Relaxed structures from a DFT study of these cases:
- RuO4 adsorbed on a full inhibitor layer of acetylacetone (enol) (bound by Hacac → C5H7O2* + ½ H2; 3.4 per nm²) on bare TiN(100)
- the reaction RuO4 → RuO3* + O* at a full inhibitor layer of acetylacetone (enol) (bound by Hacac → C5H7O2* + ½ H2; 3.4 per nm²) on bare TiN(100)
- the reaction RuO4 → RuO4* (between the inhibitors) at a full inhibitor layer of acetylacetone (enol) (bound by Hacac → C5H7O2* + ½ H2; 3.4 per nm²) on bare TiN(100)
- the reaction [C5H7O2]* + RuO4 → [C5H7O2]O2RuO2* at a full inhibitor layer of acetylacetone (enol) (bound by Hacac → C5H7O2* + ½ H2; 3.4 per nm²) on bare TiN(100)
- the reaction RuO4 → RuO3* + O* at a full inhibitor layer of acetylacetone (enol) (bound by Hacac → C5H7O2* + ½ H2; 3.4 per nm²), less one molecule per cell, on bare TiN(100)

They can include metastable forms and reference structures, such as a clean host or a free molecule. Learned potentials proposed many of the starting structures, and made any amorphous part.

A slab (C30H42N80O16RuTi80), relaxed in r2SCAN+rVV10 with the first 80 atoms held:
249
Lattice="13.3585 0 0 0 13.3585 0 0 0 27.5" pbc="T T F"
N 0 0 6
N 6.679 0 6
Ti 4.676 0.668 6
Ti 11.355 0.668 6
N 2.672 1.336 6
N 9.351 1.336 6
Ti 0.668 2.004 6
Ti 7.347 2.004 6
N 5.343 2.672 6
N 12.023 2.672 6
Ti 3.34 3.34 6
Ti 10.019 3.34 6
N 1.336 4.008 6
N 8.015 4.008 6
Ti 6.011 4.676 6
Ti 12.691 4.676 6
N 4.008 5.343 6
N 10.687 5.343 6
Ti 2.004 6.011 6
Ti 8.683 6.011 6
N 0 6.679 6
N 6.679 6.679 6
Ti 4.676 7.347 6
Ti 11.355 7.347 6
N 2.672 8.015 6
N 9.351 8.015 6
Ti 0.668 8.683 6
Ti 7.347 8.683 6
N 5.343 9.351 6
N 12.023 9.351 6
Ti 3.34 10.019 6
Ti 10.019 10.019 6
N 1.336 10.687 6
N 8.015 10.687 6
Ti 6.011 11.355 6
Ti 12.691 11.355 6
N 4.008 12.023 6
N 10.687 12.023 6
Ti 2.004 12.691 6
Ti 8.683 12.691 6
Ti 0 0 8.112
Ti 6.679 0 8.112
N 4.676 0.668 8.112
N 11.355 0.668 8.112
Ti 2.672 1.336 8.112
Ti 9.351 1.336 8.112
N 0.668 2.004 8.112
N 7.347 2.004 8.112
Ti 5.343 2.672 8.112
Ti 12.023 2.672 8.112
N 3.34 3.34 8.112
N 10.019 3.34 8.112
Ti 1.336 4.008 8.112
Ti 8.015 4.008 8.112
N 6.011 4.676 8.112
N 12.691 4.676 8.112
Ti 4.008 5.343 8.112
Ti 10.687 5.343 8.112
N 2.004 6.011 8.112
N 8.683 6.011 8.112
Ti 0 6.679 8.112
Ti 6.679 6.679 8.112
N 4.676 7.347 8.112
N 11.355 7.347 8.112
Ti 2.672 8.015 8.112
Ti 9.351 8.015 8.112
N 0.668 8.683 8.112
N 7.347 8.683 8.112
Ti 5.343 9.351 8.112
Ti 12.023 9.351 8.112
N 3.34 10.019 8.112
N 10.019 10.019 8.112
Ti 1.336 10.687 8.112
Ti 8.015 10.687 8.112
N 6.011 11.355 8.112
N 12.691 11.355 8.112
Ti 4.008 12.023 8.112
Ti 10.687 12.023 8.112
N 2.004 12.691 8.112
N 8.683 12.691 8.112
N 0.001 0.006 10.243
N 6.679 0.003 10.24
Ti 4.64 0.661 10.222
Ti 11.323 0.662 10.222
Ti 0.704 2.018 10.237
Ti 7.381 2.005 10.229
N 5.341 2.672 10.241
N 12.024 2.67 10.234
Ti 3.3 3.337 10.23
Ti 9.992 3.333 10.238
Ti 6.042 4.684 10.219
Ti 12.73 4.674 10.214
N 4.008 5.34 10.24
N 10.688 5.339 10.236
Ti 1.978 6.007 10.23
Ti 8.658 6.021 10.222
N 13.35 6.686 10.24
Ti 4.67 7.351 10.23
Ti 11.346 7.353 10.229
Ti 0.699 8.675 10.218
Ti 7.375 8.667 10.222
N 5.344 9.35 10.239
N 12.023 9.351 10.238
Ti 3.313 10.035 10.22
Ti 9.991 10.037 10.22
Ti 6.019 11.35 10.229
Ti 12.698 11.351 10.23
Ti 2.025 12.684 10.229
Ti 8.707 12.686 10.228
N 2.673 1.334 10.274
N 9.353 1.334 10.272
N 1.337 4.01 10.278
N 8.015 4.011 10.259
N 6.67 6.685 10.259
N 2.677 8.01 10.259
N 9.356 8.016 10.258
N 1.331 10.689 10.262
N 8.01 10.688 10.261
N 4.016 12.018 10.257
N 10.696 12.019 10.259
Ti 5.348 2.67 12.211
Ti 12.029 2.672 12.219
Ti 4 5.347 12.221
Ti 10.67 5.353 12.21
Ti 5.344 9.349 12.217
Ti 12.025 9.354 12.217
Ti 0.002 13.342 12.218
Ti 6.681 13.349 12.216
N 4.703 0.673 12.324
N 11.383 0.672 12.32
N 0.664 2.005 12.342
N 7.334 1.998 12.343
N 5.981 4.672 12.31
N 12.67 4.675 12.306
N 2.01 6.004 12.312
N 8.697 6.011 12.301
Ti 13.349 6.677 12.326
N 4.672 7.344 12.324
N 11.348 7.346 12.324
N 0.655 8.689 12.284
N 7.335 8.687 12.292
N 3.352 10.007 12.287
N 10.033 10.013 12.289
N 6.018 11.353 12.32
N 12.698 11.354 12.325
N 1.991 12.692 12.305
N 8.671 12.693 12.305
Ti 2.677 1.337 12.443
Ti 9.359 1.333 12.445
N 3.344 3.354 12.367
N 10.035 3.351 12.368
Ti 8.023 4.002 12.394
Ti 6.686 6.675 12.404
Ti 2.678 8.019 12.419
Ti 9.363 8.021 12.424
Ti 1.338 10.676 12.437
Ti 8.015 10.681 12.429
Ti 4.004 12.02 12.399
Ti 10.682 12.023 12.408
Ti 1.314 4.026 12.568
O 2.625 8.038 14.344
O 4.052 11.931 14.348
O 10.726 11.996 14.348
O 2.848 1.186 14.417
O 9.481 1.239 14.434
O 1.07 4.191 14.44
O 7.768 4.201 14.366
O 6.599 6.781 14.399
O 13.181 6.866 14.389
O 9.324 8.052 14.368
O 1.363 10.621 14.387
O 8.03 10.653 14.376
H 12.095 2.487 14.518
H 5.614 2.232 14.835
H 11.586 4.775 14.752
H 0.345 1.839 14.973
H 7.311 1.877 15.16
C 6.821 3.961 15.183
C 12.909 2.527 15.26
C 6.483 2.523 15.443
C 0.14 3.93 15.398
C 12.745 6.407 15.448
C 3.441 1.21 15.546
C 6.14 6.335 15.496
C 9.973 1.212 15.609
C 12.328 4.963 15.551
C 2.327 8.064 15.582
C 9.019 8.116 15.6
C 1.489 10.434 15.639
C 8.146 10.479 15.629
C 4.323 12.219 15.552
C 10.981 12.275 15.56
H 3.465 3.335 15.698
C 6.106 4.971 15.838
H 9.573 3.289 15.939
H 5.559 10.512 15.887
H 12.262 10.598 15.852
H 1.745 6.066 16.037
H 3.45 6.306 16.016
H 10.001 6.252 16.002
H 4.962 8.048 15.978
H 7.137 12.326 16.028
C 4.14 0.13 16.109
C 10.725 0.156 16.15
H 0.537 12.311 16.056
H 12.461 2.193 16.193
C 1.859 9.214 16.23
C 8.536 9.273 16.229
C 3.312 2.464 16.341
H 8.296 6.253 16.34
C 2.519 6.78 16.325
C 9.199 6.865 16.406
H 12.746 8.32 16.355
C 4.785 11.079 16.407
C 11.487 11.14 16.398
H 6.182 2.353 16.476
C 9.661 2.368 16.513
C 5.662 7.369 16.469
H 3.943 10.396 16.549
C 1.235 11.618 16.527
C 7.861 11.665 16.505
C 12.593 7.283 16.638
H 10.664 10.437 16.553
H 8.779 12.24 16.644
H 2.287 2.564 16.704
O 0.794 4.011 16.678
H 5.511 4.688 16.698
H 2.167 12.166 16.682
O 11.726 4.699 16.795
H 6.524 7.974 16.761
H 8.696 2.187 16.997
H 4.488 0.268 17.125
H 11.622 7.124 17.1
H 11.039 0.281 17.179
H 3.988 2.491 17.194
H 10.405 2.479 17.3
H 1.768 9.155 17.308
H 8.468 9.236 17.31
H 2.496 6.898 17.408
H 5.208 6.938 17.358
H 13.315 6.997 17.411
H 5.146 11.402 17.381
H 11.862 11.471 17.364
H 9.383 7.069 17.461
H 0.864 11.319 17.507
H 7.505 11.365 17.49
Ru 12.945 4.099 18.157
O 12.565 2.529 18.716
O 13.342 5.375 19.218

A slab (C30H42N80O16RuTi80), relaxed in r2SCAN+rVV10 with the first 80 atoms held:
249
Lattice="13.3585 0 0 0 13.3585 0 0 0 27.5" pbc="T T F"
N 0 0 6
N 6.679 0 6
Ti 4.676 0.668 6
Ti 11.355 0.668 6
N 2.672 1.336 6
N 9.351 1.336 6
Ti 0.668 2.004 6
Ti 7.347 2.004 6
N 5.343 2.672 6
N 12.023 2.672 6
Ti 3.34 3.34 6
Ti 10.019 3.34 6
N 1.336 4.008 6
N 8.015 4.008 6
Ti 6.011 4.676 6
Ti 12.691 4.676 6
N 4.008 5.343 6
N 10.687 5.343 6
Ti 2.004 6.011 6
Ti 8.683 6.011 6
N 0 6.679 6
N 6.679 6.679 6
Ti 4.676 7.347 6
Ti 11.355 7.347 6
N 2.672 8.015 6
N 9.351 8.015 6
Ti 0.668 8.683 6
Ti 7.347 8.683 6
N 5.343 9.351 6
N 12.023 9.351 6
Ti 3.34 10.019 6
Ti 10.019 10.019 6
N 1.336 10.687 6
N 8.015 10.687 6
Ti 6.011 11.355 6
Ti 12.691 11.355 6
N 4.008 12.023 6
N 10.687 12.023 6
Ti 2.004 12.691 6
Ti 8.683 12.691 6
Ti 0 0 8.112
Ti 6.679 0 8.112
N 4.676 0.668 8.112
N 11.355 0.668 8.112
Ti 2.672 1.336 8.112
Ti 9.351 1.336 8.112
N 0.668 2.004 8.112
N 7.347 2.004 8.112
Ti 5.343 2.672 8.112
Ti 12.023 2.672 8.112
N 3.34 3.34 8.112
N 10.019 3.34 8.112
Ti 1.336 4.008 8.112
Ti 8.015 4.008 8.112
N 6.011 4.676 8.112
N 12.691 4.676 8.112
Ti 4.008 5.343 8.112
Ti 10.687 5.343 8.112
N 2.004 6.011 8.112
N 8.683 6.011 8.112
Ti 0 6.679 8.112
Ti 6.679 6.679 8.112
N 4.676 7.347 8.112
N 11.355 7.347 8.112
Ti 2.672 8.015 8.112
Ti 9.351 8.015 8.112
N 0.668 8.683 8.112
N 7.347 8.683 8.112
Ti 5.343 9.351 8.112
Ti 12.023 9.351 8.112
N 3.34 10.019 8.112
N 10.019 10.019 8.112
Ti 1.336 10.687 8.112
Ti 8.015 10.687 8.112
N 6.011 11.355 8.112
N 12.691 11.355 8.112
Ti 4.008 12.023 8.112
Ti 10.687 12.023 8.112
N 2.004 12.691 8.112
N 8.683 12.691 8.112
N 0.001 0.006 10.243
N 6.679 0.003 10.241
Ti 4.64 0.662 10.222
Ti 11.323 0.663 10.223
Ti 0.704 2.017 10.237
Ti 7.381 2.005 10.229
N 5.34 2.672 10.241
N 12.024 2.67 10.234
Ti 3.3 3.338 10.23
Ti 9.993 3.334 10.238
Ti 6.042 4.684 10.22
Ti 12.73 4.674 10.214
N 4.008 5.34 10.24
N 10.689 5.339 10.237
Ti 1.978 6.007 10.23
Ti 8.658 6.021 10.222
N 13.35 6.686 10.24
Ti 4.67 7.351 10.23
Ti 11.346 7.353 10.229
Ti 0.699 8.674 10.217
Ti 7.375 8.667 10.222
N 5.344 9.35 10.24
N 12.023 9.351 10.238
Ti 3.314 10.036 10.219
Ti 9.992 10.037 10.22
Ti 6.019 11.349 10.229
Ti 12.697 11.351 10.23
Ti 2.025 12.684 10.229
Ti 8.707 12.686 10.228
N 2.672 1.334 10.275
N 9.353 1.335 10.274
N 1.336 4.01 10.279
N 8.016 4.01 10.26
N 6.671 6.684 10.26
N 2.677 8.011 10.261
N 9.356 8.016 10.259
N 1.331 10.689 10.262
N 8.01 10.688 10.262
N 4.015 12.019 10.258
N 10.695 12.02 10.26
Ti 5.348 2.67 12.211
Ti 12.028 2.672 12.219
Ti 4 5.347 12.221
Ti 10.67 5.353 12.212
Ti 5.344 9.349 12.218
Ti 12.025 9.355 12.217
Ti 0.002 13.342 12.218
Ti 6.68 13.349 12.217
N 4.703 0.674 12.323
N 11.382 0.673 12.319
N 0.663 2.005 12.341
N 7.334 1.998 12.342
N 5.981 4.672 12.311
N 12.671 4.675 12.308
N 2.01 6.003 12.312
N 8.697 6.012 12.3
Ti 13.349 6.678 12.325
N 4.671 7.344 12.324
N 11.348 7.346 12.323
N 0.655 8.689 12.282
N 7.334 8.687 12.291
N 3.352 10.008 12.286
N 10.033 10.013 12.29
N 6.018 11.353 12.32
N 12.698 11.354 12.325
N 1.99 12.692 12.303
N 8.671 12.693 12.304
Ti 2.677 1.337 12.444
Ti 9.359 1.334 12.445
N 3.344 3.354 12.367
N 10.035 3.352 12.367
Ti 8.023 4.002 12.393
Ti 6.686 6.676 12.404
Ti 2.677 8.019 12.42
Ti 9.363 8.021 12.424
Ti 1.338 10.676 12.436
Ti 8.015 10.682 12.43
Ti 4.004 12.02 12.4
Ti 10.683 12.023 12.41
Ti 1.314 4.026 12.57
O 2.621 8.041 14.347
O 4.052 11.936 14.349
O 2.846 1.192 14.418
O 9.479 1.236 14.433
O 1.066 4.187 14.442
O 7.764 4.205 14.364
O 6.597 6.786 14.397
O 13.181 6.861 14.387
O 9.323 8.052 14.369
O 1.361 10.627 14.383
O 8.029 10.652 14.377
O 10.727 11.995 14.351
H 12.076 2.489 14.514
H 11.581 4.779 14.749
H 5.604 2.244 14.826
H 0.327 1.835 14.96
H 7.299 1.88 15.152
C 6.817 3.966 15.182
C 12.895 2.526 15.251
C 6.474 2.528 15.437
C 0.132 3.926 15.395
C 12.745 6.405 15.447
C 3.436 1.215 15.548
C 12.323 4.962 15.55
C 6.138 6.339 15.494
C 9.967 1.209 15.61
C 2.324 8.072 15.585
C 9.014 8.114 15.599
C 1.484 10.442 15.636
C 8.142 10.476 15.63
C 4.319 12.224 15.554
C 10.975 12.272 15.565
H 3.457 3.34 15.705
C 6.099 4.976 15.833
H 9.571 3.287 15.936
H 5.554 10.517 15.891
H 12.247 10.589 15.858
H 1.742 6.07 16.035
H 3.445 6.317 16.03
H 10.003 6.255 16.008
H 4.957 8.051 15.973
H 7.127 12.32 16.029
C 4.134 0.134 16.112
H 0.512 12.308 16.053
C 10.716 0.153 16.154
H 12.448 2.188 16.184
C 1.855 9.224 16.229
C 8.53 9.27 16.229
C 3.305 2.468 16.346
H 8.295 6.246 16.328
C 2.509 6.788 16.33
C 9.193 6.863 16.405
H 12.784 8.313 16.364
C 4.778 11.083 16.41
C 11.475 11.135 16.403
H 6.171 2.354 16.468
C 9.652 2.366 16.512
C 5.658 7.374 16.466
H 3.935 10.401 16.548
C 1.224 11.627 16.521
C 7.854 11.661 16.506
C 12.597 7.28 16.637
H 10.648 10.436 16.556
H 8.771 12.24 16.641
H 2.279 2.566 16.707
O 0.781 3.997 16.679
H 5.502 4.694 16.692
H 2.151 12.187 16.66
O 11.717 4.698 16.792
H 6.519 7.982 16.754
H 8.684 2.19 16.99
H 4.479 0.271 17.129
H 11.611 7.146 17.077
H 11.027 0.277 17.184
H 3.979 2.493 17.2
H 10.392 2.475 17.304
H 1.766 9.173 17.307
H 8.462 9.232 17.31
H 2.476 6.907 17.413
H 5.205 6.945 17.356
H 13.292 6.968 17.426
H 5.135 11.404 17.386
H 11.849 11.461 17.37
H 9.365 7.066 17.462
H 0.869 11.33 17.507
H 7.502 11.363 17.492
Ru 12.926 4.075 18.155
O 12.539 2.501 18.697
O 13.311 5.333 19.24

A slab (C30H42N80O16RuTi80, net moment 0.8 μB), relaxed in r2SCAN+rVV10 with the first 80 atoms held:
249
Lattice="13.3585 0 0 0 13.3585 0 0 0 27.5" pbc="T T F"
N 0 0 6
N 6.679 0 6
Ti 4.676 0.668 6
Ti 11.355 0.668 6
N 2.672 1.336 6
N 9.351 1.336 6
Ti 0.668 2.004 6
Ti 7.347 2.004 6
N 5.343 2.672 6
N 12.023 2.672 6
Ti 3.34 3.34 6
Ti 10.019 3.34 6
N 1.336 4.008 6
N 8.015 4.008 6
Ti 6.011 4.676 6
Ti 12.691 4.676 6
N 4.008 5.343 6
N 10.687 5.343 6
Ti 2.004 6.011 6
Ti 8.683 6.011 6
N 0 6.679 6
N 6.679 6.679 6
Ti 4.676 7.347 6
Ti 11.355 7.347 6
N 2.672 8.015 6
N 9.351 8.015 6
Ti 0.668 8.683 6
Ti 7.347 8.683 6
N 5.343 9.351 6
N 12.023 9.351 6
Ti 3.34 10.019 6
Ti 10.019 10.019 6
N 1.336 10.687 6
N 8.015 10.687 6
Ti 6.011 11.355 6
Ti 12.691 11.355 6
N 4.008 12.023 6
N 10.687 12.023 6
Ti 2.004 12.691 6
Ti 8.683 12.691 6
Ti 0 0 8.112
Ti 6.679 0 8.112
N 4.676 0.668 8.112
N 11.355 0.668 8.112
Ti 2.672 1.336 8.112
Ti 9.351 1.336 8.112
N 0.668 2.004 8.112
N 7.347 2.004 8.112
Ti 5.343 2.672 8.112
Ti 12.023 2.672 8.112
N 3.34 3.34 8.112
N 10.019 3.34 8.112
Ti 1.336 4.008 8.112
Ti 8.015 4.008 8.112
N 6.011 4.676 8.112
N 12.691 4.676 8.112
Ti 4.008 5.343 8.112
Ti 10.687 5.343 8.112
N 2.004 6.011 8.112
N 8.683 6.011 8.112
Ti 0 6.679 8.112
Ti 6.679 6.679 8.112
N 4.676 7.347 8.112
N 11.355 7.347 8.112
Ti 2.672 8.015 8.112
Ti 9.351 8.015 8.112
N 0.668 8.683 8.112
N 7.347 8.683 8.112
Ti 5.343 9.351 8.112
Ti 12.023 9.351 8.112
N 3.34 10.019 8.112
N 10.019 10.019 8.112
Ti 1.336 10.687 8.112
Ti 8.015 10.687 8.112
N 6.011 11.355 8.112
N 12.691 11.355 8.112
Ti 4.008 12.023 8.112
Ti 10.687 12.023 8.112
N 2.004 12.691 8.112
N 8.683 12.691 8.112
N 0.001 0.006 10.243
N 6.679 0.003 10.241
Ti 4.641 0.661 10.222
Ti 11.324 0.662 10.223
Ti 0.704 2.018 10.235
Ti 7.382 2.005 10.229
N 5.341 2.673 10.241
N 12.024 2.67 10.235
Ti 3.3 3.338 10.228
Ti 9.993 3.333 10.239
Ti 6.043 4.685 10.219
Ti 12.731 4.674 10.213
N 4.008 5.34 10.242
N 10.688 5.339 10.237
Ti 1.978 6.007 10.229
Ti 8.658 6.021 10.223
N 13.35 6.686 10.242
Ti 4.67 7.351 10.23
Ti 11.346 7.352 10.229
Ti 0.699 8.674 10.218
Ti 7.375 8.667 10.222
N 5.344 9.35 10.24
N 12.023 9.351 10.239
Ti 3.313 10.036 10.22
Ti 9.992 10.037 10.22
Ti 6.018 11.349 10.229
Ti 12.697 11.35 10.229
Ti 2.025 12.684 10.229
Ti 8.707 12.687 10.228
N 2.673 1.334 10.273
N 9.353 1.334 10.273
N 1.337 4.01 10.276
N 8.016 4.01 10.259
N 6.67 6.685 10.26
N 2.677 8.01 10.259
N 9.356 8.016 10.259
N 1.331 10.689 10.263
N 8.01 10.688 10.262
N 4.015 12.018 10.258
N 10.695 12.019 10.259
Ti 5.349 2.67 12.211
Ti 12.03 2.671 12.222
Ti 4.001 5.348 12.223
Ti 10.672 5.353 12.213
Ti 5.344 9.349 12.219
Ti 12.025 9.354 12.218
Ti 0.002 13.341 12.218
Ti 6.68 13.349 12.217
N 4.703 0.675 12.323
N 11.383 0.672 12.32
N 0.665 2.005 12.337
N 7.335 1.998 12.342
N 5.982 4.672 12.309
N 12.673 4.675 12.302
N 2.011 6.003 12.311
N 8.698 6.011 12.3
Ti 13.349 6.678 12.33
N 4.672 7.344 12.323
N 11.349 7.346 12.324
N 0.655 8.688 12.285
N 7.335 8.687 12.291
N 3.352 10.008 12.287
N 10.033 10.013 12.289
N 6.017 11.354 12.32
N 12.698 11.354 12.324
N 1.99 12.692 12.305
N 8.671 12.693 12.304
Ti 2.676 1.338 12.441
Ti 9.36 1.333 12.448
N 3.344 3.355 12.364
N 10.036 3.351 12.368
Ti 8.024 4.002 12.394
Ti 6.686 6.676 12.407
Ti 2.677 8.019 12.419
Ti 9.362 8.021 12.425
Ti 1.338 10.675 12.439
Ti 8.015 10.682 12.43
Ti 4.003 12.021 12.402
Ti 10.683 12.022 12.41
Ti 1.315 4.029 12.581
O 2.626 8.037 14.343
O 10.725 11.987 14.348
O 2.838 1.193 14.411
O 9.479 1.228 14.433
O 1.066 4.182 14.434
O 7.768 4.205 14.361
O 6.602 6.789 14.396
O 13.186 6.87 14.398
O 9.325 8.054 14.367
O 1.364 10.618 14.386
O 8.029 10.653 14.376
O 4.048 11.942 14.352
H 12.072 2.496 14.51
H 11.597 4.785 14.705
H 5.613 2.244 14.842
H 0.325 1.836 14.946
H 7.311 1.884 15.159
C 12.894 2.524 15.244
C 6.825 3.968 15.184
C 6.486 2.532 15.446
C 0.129 3.925 15.399
C 3.437 1.23 15.537
C 12.314 4.957 15.531
C 6.15 6.343 15.497
C 12.753 6.394 15.452
C 9.973 1.201 15.609
C 2.346 8.071 15.585
C 9.029 8.121 15.601
C 1.507 10.44 15.638
C 8.157 10.483 15.628
C 4.325 12.241 15.553
C 10.991 12.269 15.557
H 3.489 3.353 15.667
C 6.112 4.98 15.837
H 12.273 10.591 15.839
H 5.569 10.54 15.892
H 9.555 3.272 15.953
H 3.47 6.314 16.013
H 10.03 6.269 16.011
H 4.983 8.063 15.99
H 0.551 12.315 16.048
H 7.164 12.341 16.023
C 4.142 0.155 16.103
C 10.736 0.151 16.145
H 1.765 6.072 16.058
H 12.452 2.181 16.177
C 1.891 9.226 16.232
C 8.551 9.28 16.23
C 3.312 2.493 16.318
H 8.323 6.248 16.331
C 2.542 6.789 16.331
C 9.217 6.872 16.407
H 12.859 8.275 16.424
C 4.796 11.109 16.413
C 11.505 11.135 16.391
C 9.649 2.347 16.52
H 6.189 2.362 16.48
C 5.681 7.378 16.474
C 1.251 11.627 16.522
C 7.876 11.67 16.505
H 3.957 10.425 16.565
H 10.681 10.434 16.556
H 2.282 2.618 16.664
O 0.767 4.009 16.671
H 5.521 4.699 16.7
C 12.634 7.241 16.664
H 2.183 12.178 16.671
H 8.8 12.235 16.653
O 11.683 4.68 16.752
H 6.548 7.977 16.763
H 8.685 2.151 17.002
H 4.498 0.3 17.115
H 11.644 7.129 17.101
H 11.06 0.283 17.171
H 3.977 2.519 17.179
H 10.392 2.457 17.308
H 1.825 9.183 17.312
H 8.494 9.247 17.311
H 2.532 6.913 17.413
H 5.23 6.947 17.365
H 13.313 6.876 17.443
H 5.161 11.44 17.383
H 11.887 11.465 17.353
H 9.39 7.076 17.464
H 0.884 11.333 17.504
H 7.51 11.373 17.486
Ru 12.875 4.043 18.143
O 12.445 2.459 18.648
O 13.28 5.25 19.283

A slab (C25H35N80O14RuTi80), relaxed in r2SCAN+rVV10 with the first 80 atoms held:
235
Lattice="13.3585 0 0 0 13.3585 0 0 0 25" pbc="T T F"
N 0 0 6
N 6.679 0 6
Ti 4.676 0.668 6
Ti 11.355 0.668 6
N 2.672 1.336 6
N 9.351 1.336 6
Ti 0.668 2.004 6
Ti 7.347 2.004 6
N 5.343 2.672 6
N 12.023 2.672 6
Ti 3.34 3.34 6
Ti 10.019 3.34 6
N 1.336 4.008 6
N 8.015 4.008 6
Ti 6.011 4.676 6
Ti 12.691 4.676 6
N 4.008 5.343 6
N 10.687 5.343 6
Ti 2.004 6.011 6
Ti 8.683 6.011 6
N 0 6.679 6
N 6.679 6.679 6
Ti 4.676 7.347 6
Ti 11.355 7.347 6
N 2.672 8.015 6
N 9.351 8.015 6
Ti 0.668 8.683 6
Ti 7.347 8.683 6
N 5.343 9.351 6
N 12.023 9.351 6
Ti 3.34 10.019 6
Ti 10.019 10.019 6
N 1.336 10.687 6
N 8.015 10.687 6
Ti 6.011 11.355 6
Ti 12.691 11.355 6
N 4.008 12.023 6
N 10.687 12.023 6
Ti 2.004 12.691 6
Ti 8.683 12.691 6
Ti 0 0 8.112
Ti 6.679 0 8.112
N 4.676 0.668 8.112
N 11.355 0.668 8.112
Ti 2.672 1.336 8.112
Ti 9.351 1.336 8.112
N 0.668 2.004 8.112
N 7.347 2.004 8.112
Ti 5.343 2.672 8.112
Ti 12.023 2.672 8.112
N 3.34 3.34 8.112
N 10.019 3.34 8.112
Ti 1.336 4.008 8.112
Ti 8.015 4.008 8.112
N 6.011 4.676 8.112
N 12.691 4.676 8.112
Ti 4.008 5.343 8.112
Ti 10.687 5.343 8.112
N 2.004 6.011 8.112
N 8.683 6.011 8.112
Ti 0 6.679 8.112
Ti 6.679 6.679 8.112
N 4.676 7.347 8.112
N 11.355 7.347 8.112
Ti 2.672 8.015 8.112
Ti 9.351 8.015 8.112
N 0.668 8.683 8.112
N 7.347 8.683 8.112
Ti 5.343 9.351 8.112
Ti 12.023 9.351 8.112
N 3.34 10.019 8.112
N 10.019 10.019 8.112
Ti 1.336 10.687 8.112
Ti 8.015 10.687 8.112
N 6.011 11.355 8.112
N 12.691 11.355 8.112
Ti 4.008 12.023 8.112
Ti 10.687 12.023 8.112
N 2.004 12.691 8.112
N 8.683 12.691 8.112
N 6.679 0.005 10.236
Ti 4.643 0.659 10.211
Ti 11.325 0.659 10.227
Ti 0.7 2.011 10.229
Ti 7.382 2.011 10.221
N 5.345 2.672 10.229
N 12.024 2.671 10.231
Ti 3.305 3.34 10.225
Ti 9.982 3.332 10.218
Ti 6.047 4.681 10.214
Ti 12.728 4.684 10.223
N 4.008 5.342 10.234
N 10.69 5.346 10.244
Ti 1.983 6.023 10.222
Ti 8.663 6.033 10.226
Ti 4.674 7.349 10.221
Ti 11.346 7.389 10.226
N 9.355 8.013 10.23
Ti 0.666 8.674 10.231
Ti 7.39 8.676 10.22
N 5.341 9.349 10.237
Ti 3.305 10.032 10.221
N 8.017 10.686 10.247
Ti 6.017 11.349 10.213
Ti 12.683 11.321 10.239
Ti 2.023 12.683 10.226
Ti 8.703 12.67 10.226
N 13.356 13.354 10.248
N 2.673 1.333 10.261
N 9.352 1.329 10.26
N 1.335 4.011 10.265
N 8.017 4.017 10.268
N 6.673 6.686 10.257
N 13.349 6.682 10.266
N 2.669 8.017 10.264
N 12.018 9.355 10.266
Ti 10.006 10.012 10.286
N 1.328 10.689 10.267
N 4.015 12.016 10.259
N 10.693 12.013 10.279
Ti 0.013 0.005 12.224
Ti 6.685 0.014 12.212
Ti 5.352 2.675 12.2
Ti 12.031 2.668 12.207
Ti 10.685 5.333 12.206
Ti 4.009 5.352 12.208
Ti 5.321 9.338 12.21
N 4.704 0.675 12.289
N 11.38 0.672 12.325
N 7.331 1.993 12.349
N 3.36 3.349 12.326
N 10.032 3.351 12.322
N 5.984 4.669 12.311
N 12.668 4.663 12.325
N 2.02 6.005 12.296
N 8.697 6.01 12.308
N 4.672 7.348 12.318
N 11.351 7.316 12.276
N 0.665 8.685 12.302
N 7.315 8.679 12.267
N 3.359 10.019 12.294
N 10.007 10.019 12.342
N 6.016 11.357 12.316
N 12.699 11.386 12.325
N 1.998 12.704 12.317
N 8.668 12.704 12.3
Ti 2.678 1.344 12.392
Ti 9.342 1.36 12.39
N 0.659 1.992 12.365
Ti 1.34 4.007 12.427
Ti 7.998 4.009 12.439
Ti 0.002 6.651 12.43
Ti 6.665 6.676 12.413
Ti 2.665 8.01 12.427
Ti 1.358 10.697 12.431
Ti 4.002 12.035 12.397
Ti 10.672 12.063 12.396
Ti 12.095 9.341 12.562
Ti 7.934 10.705 12.559
Ti 9.347 7.973 12.664
O 6.696 6.68 14.345
O 11.815 9.437 14.302
O 8.152 10.605 14.298
O 3.031 1.246 14.386
O 9.609 1.276 14.373
O 1.285 4.069 14.412
O 7.875 4.059 14.404
O 13.324 6.612 14.367
O 2.673 8.042 14.35
O 9.383 8.007 14.406
O 1.469 10.658 14.381
O 4.16 11.993 14.386
Ru 9.969 9.929 14.639
H 11.884 3.232 14.696
O 10.617 11.98 14.667
H 5.306 3.23 14.769
H 10.197 3.653 15.022
C 4.063 1.491 15.087
C 10.61 1.541 15.11
H 3.595 3.591 15.082
C 11.003 2.982 15.306
C 4.855 12.489 15.331
C 4.42 2.935 15.352
H 6.473 11.117 15.522
C 4.893 0.502 15.632
C 0.841 4.084 15.605
C 7.655 4.231 15.649
C 13.086 6.338 15.584
C 6.957 6.635 15.587
C 2.77 8.271 15.599
C 1.875 10.617 15.58
C 11.251 12.541 15.639
C 11.368 0.571 15.768
H 0.941 1.963 15.802
H 7.723 2.113 15.943
H 11.282 7.407 15.948
H 6.071 8.545 15.915
H 1.12 12.597 15.878
H 4.225 6.757 15.957
C 5.663 11.527 16.139
C 0.151 5.147 16.196
C 7.307 5.445 16.243
C 2.427 9.481 16.201
H 12.456 10.881 16.2
H 11.32 3.171 16.333
C 6.848 7.914 16.35
H 12.727 8.32 16.258
H 7.802 8.447 16.251
H 5.623 0.821 16.365
C 1.088 2.846 16.426
H 4.711 3.088 16.394
H 2.577 6.314 16.394
C 3.305 7.131 16.416
C 12.29 7.327 16.371
O 9.806 9.763 16.357
H 5.018 10.692 16.426
C 1.751 11.876 16.395
H 12.068 0.924 16.514
C 7.833 3.022 16.534
H 2.735 12.328 16.53
C 11.881 11.68 16.676
H 2.128 2.819 16.762
H 8.838 3.014 16.965
H 6.097 11.984 17.026
H 13.228 5.017 17.233
H 11.084 11.18 17.232
H 0.447 2.806 17.305
H 7.317 5.471 17.326
H 2.625 9.567 17.262
H 12.5 12.267 17.347
H 7.126 3.031 17.364
H 12.225 7.054 17.423
H 6.653 7.746 17.409
H 1.349 11.663 17.386
H 3.498 7.409 17.45
